Relaxed surfaces of Sn2TeSe (P21)

Miller indices refer to the conventional cell with roughly a = 9.8 Å, b = 11.9 Å, c = 6.4 Å, beta = 103.3°. A slab's termination, or an adsorbate's site, needn't be the most stable one. Unless it was free, the lattice is the bulk crystal's, which may come from another functional.

A (010) slab (6 Se, 12 Sn and 6 Te atoms), relaxed in r2SCAN+rVV10 with the first 12 atoms held:
24
Lattice="6.3699 0 0 -2.2338 9.4563 0 0 0 23.5134" pbc="T T F"
Se 2.614 2.337 9.995
Se -0.184 5.6 10.016
Te 3.274 8.728 10.053
Sn 0.301 9.035 10.291
Sn -0.082 2.828 10.412
Sn 3.451 5.79 10.424
Sn 0.397 0.481 13.09
Sn 4.12 3.547 13.25
Sn 1.271 6.9 13.225
Te 1.193 3.952 13.449
Te 4.663 6.997 13.441
Se 4.059 0.776 13.519
Sn 3.736 8.969 7.199
Sn 2.87 2.561 7.305
Sn 0.011 5.887 7.334
Te -0.502 2.47 7.496
Te 2.956 5.512 7.518
Se 0.079 8.687 7.597
Se 1.536 7.122 15.933
Te 0.848 0.728 16.014
Se 4.333 3.867 15.959
Sn 3.843 0.447 16.203
Sn 0.713 3.675 16.31
Sn 4.245 6.661 16.292

A (101) slab (18 Se, 36 Sn and 18 Te atoms), relaxed in r2SCAN+rVV10:
72
Lattice="11.8993 0 0 0 12.7846 0 0 0 29.9437" pbc="T T F"
Sn 5.156 10.897 7.607
Sn 5.347 6.304 7.694
Sn 5.057 2.151 7.779
Te 7.804 10.71 8.826
Te 7.733 2.202 8.924
Se 7.659 6.438 9.072
Te 4.099 8.587 9.091
Se 4.233 4.319 9.282
Se 4.249 0.035 9.382
Sn 1.473 4.339 9.362
Sn 1.492 12.67 9.549
Sn 0.961 8.755 9.738
Sn 7.153 8.565 10.727
Sn 7.4 0.016 10.904
Sn 7.362 4.381 10.906
Se 10.069 4.332 11.289
Se 10.097 0.054 11.387
Te 1.626 2.193 11.35
Te 1.573 6.418 11.428
Te 10.091 8.605 11.354
Se 1.688 10.744 11.482
Sn 4.469 10.56 11.88
Sn 4.628 2.316 12.014
Sn 4.534 6.448 12.055
Sn 10.482 2.227 13.052
Sn 10.478 6.298 13.182
Sn 10.373 10.856 13.298
Te 7.571 2.222 13.72
Te 4.179 0.021 13.829
Se 4.124 4.339 13.836
Te 7.565 6.481 13.768
Se 4.076 8.577 13.757
Se 7.662 10.723 13.783
Sn 1.359 8.606 14.18
Sn 1.42 4.21 14.279
Sn 1.272 0.178 14.357
Sn 7.221 12.758 15.587
Sn 7.37 8.726 15.665
Sn 7.309 4.33 15.764
Te 10.129 0.131 16.115
Se 10.074 8.597 16.107
Se 1.713 2.213 16.161
Se 10.026 4.36 16.187
Te 1.615 6.455 16.175
Te 1.621 10.714 16.224
Sn 4.424 2.08 16.646
Sn 4.528 6.638 16.762
Sn 4.532 10.709 16.892
Sn 10.484 6.488 17.889
Sn 10.578 10.62 17.929
Sn 10.418 2.377 18.064
Se 7.638 2.193 18.461
Te 7.522 6.519 18.516
Se 4.147 0.098 18.557
Te 4.142 4.332 18.589
Te 7.576 10.743 18.593
Se 4.12 8.605 18.655
Sn 1.45 0.136 19.04
Sn 1.412 8.556 19.038
Sn 1.203 4.372 19.216
Sn 6.911 4.182 20.205
Sn 7.442 0.267 20.395
Se 10.199 0.116 20.562
Sn 7.423 8.598 20.581
Se 10.183 8.617 20.661
Te 10.049 4.349 20.853
Se 1.709 6.498 20.871
Te 1.783 10.734 21.019
Te 1.854 2.227 21.117
Sn 11.297 6.632 22.249
Sn 11.006 10.785 22.164
Sn 11.105 2.039 22.337

A (120) slab (18 Se, 36 Sn and 18 Te atoms), relaxed in r2SCAN+rVV10 with the first 39 atoms held:
72
Lattice="6.3699 0 0 1.9023 22.3445 0 0 0 30.8842" pbc="T T F"
Sn 6.671 5.261 11.383
Sn 5.738 17.146 11.832
Te 2.764 17.533 11.794
Te 7.08 11.763 12.176
Sn 4.153 12.212 12.223
Se 6.75 7.753 12.602
Sn 1.271 1.891 12.729
Te 4.663 1.858 12.965
Sn 4.054 7.947 13.216
Se 6.222 20.2 13.428
Sn 1.506 14.892 13.72
Sn 2.587 19.822 13.673
Se 4.213 14.414 13.927
Sn 4.533 4.534 14.233
Se 3.953 10.504 14.357
Se 1.825 4.555 14.753
Sn 1.217 10.448 14.804
Se 1.522 0.628 15.149
Sn 6.121 22.336 15.24
Sn 4.768 17.392 15.452
Te 7.746 17.193 15.584
Sn 1.886 7.044 16.001
Te 7.41 13.132 16.054
Te 5.329 7.281 16.385
Sn 4.437 13.265 16.419
Te 4.998 3.192 16.829
Sn 1.602 2.806 16.867
Te 4.846 19.767 17.212
Sn 1.919 20.216 17.259
Se 4.516 15.757 17.638
Sn 5.407 9.895 17.765
Te 2.429 9.862 18.001
Sn 1.82 15.951 18.252
Se 2.086 5.86 18.464
Sn 4.821 5.482 18.708
Sn 3.739 0.552 18.756
Se 0.077 0.073 18.963
Sn 2.299 12.538 19.269
Se 1.719 18.508 19.393
Te 3.248 3.852 7.147
Sn 6.664 4.081 7.419
Te 2.681 16.185 7.955
Sn 5.656 16.562 7.997
Sn 3.725 6.63 8.689
Se 6.495 6.43 8.93
Sn 2.354 18.884 9.223
Sn 3.69 2.509 9.605
Se 6.393 2.545 9.56
Se 5.954 18.805 9.61
Se 5.834 14.957 10.163
Sn 7.035 9.308 10.415
Sn 2.171 14.731 10.481
Te 3.634 9.202 10.598
Te 3.291 5.081 11.13
Sn 6.029 21.747 11.107
Te 3.106 21.595 11.349
Se 5.898 12.605 19.62
Sn 5.363 18.174 19.684
Se 5.647 8.663 20.147
Sn 0.446 2.612 20.302
Sn 1.936 8.117 20.264
Te 3.369 2.828 20.707
Sn 5.803 15.024 20.984
Te 5.196 21.025 21.131
Te 2.938 15.502 21.328
Sn 2.189 21.044 21.358
Te 2.712 11.195 21.841
Sn 5.747 11.152 21.928
Se 0.147 1.199 22.604
Sn 3.805 1.033 22.933
Se 6.064 13.78 23.294
Sn 2.408 13.651 23.482

A (121) slab (18 Se, 36 Sn and 18 Te atoms), relaxed in r2SCAN+rVV10 with the first 24 atoms held:
72
Lattice="12.7846 0 0 -4.2109 15.1786 0 0 0 23.9406" pbc="T T F"
Se 8.443 1.442 10.834
Se -0.046 1.347 10.92
Te 4.169 1.44 10.895
Te 6.325 13.172 11.123
Te 2.121 13.118 11.202
Se -2.158 13.184 11.232
Sn 8.461 5.168 11.297
Sn 4.122 4.904 11.413
Sn 0.073 5.095 11.429
Sn 6.481 8.928 11.406
Sn 1.96 8.942 11.603
Sn -2.14 8.867 11.678
Sn 8.587 11.727 12.38
Sn 10.562 0.641 12.483
Sn 1.941 0.39 12.605
Sn 6.462 0.585 12.573
Sn -0.149 11.787 12.562
Se 8.468 7.508 12.724
Sn 4.248 11.675 12.663
Se -0.021 7.445 12.836
Te 4.253 7.504 12.821
Te 10.588 4.076 13.036
Te 6.384 4.011 13.107
Se 2.082 4.121 13.094
Te 8.464 4.342 7.031
Se -0.034 4.34 7.187
Te 10.611 0.939 7.334
Te 2.071 1.017 7.273
Se 4.221 4.364 7.305
Se 6.345 1.031 7.473
Sn -0.046 7.042 7.47
Sn 4.41 7.079 7.667
Sn 8.314 7.265 7.678
Sn 6.138 11.921 8.437
Sn 2.115 11.837 8.52
Sn -1.959 12.073 8.616
Sn 0.081 14.85 8.608
Sn 6.321 3.427 8.84
Sn 2.058 3.521 8.817
Sn 10.66 3.488 8.806
Sn 8.546 14.79 8.807
Sn 4.156 14.87 8.752
Se 4.216 10.226 9.238
Se -0.025 10.323 9.227
Te 8.506 10.299 9.168
Te 2.099 6.914 9.472
Te 10.614 6.866 9.491
Se 6.371 6.843 9.593
Se 4.205 13.791 14.43
Se -0.018 13.857 14.393
Te 8.49 13.75 14.522
Te -2.179 10.29 14.859
Te 2.077 10.336 14.852
Se 6.362 10.286 14.851
Sn 4.167 2.06 15.15
Sn -0.092 1.948 15.175
Sn 8.514 2.043 15.167
Sn 2.163 5.781 15.243
Sn 6.342 5.728 15.416
Sn 10.49 5.796 15.372
Sn 8.323 8.525 15.381
Sn -0.038 8.424 15.474
Sn 4.377 8.622 15.562
Sn 2.079 13.431 16.174
Sn -1.957 13.414 16.317
Sn 6.176 13.583 16.351
Se 4.191 4.456 16.514
Se 8.467 4.421 16.575
Se 10.573 1.109 16.733
Te -0.061 4.46 16.701
Te 6.335 1.155 16.906
Te 2.066 1.126 16.99
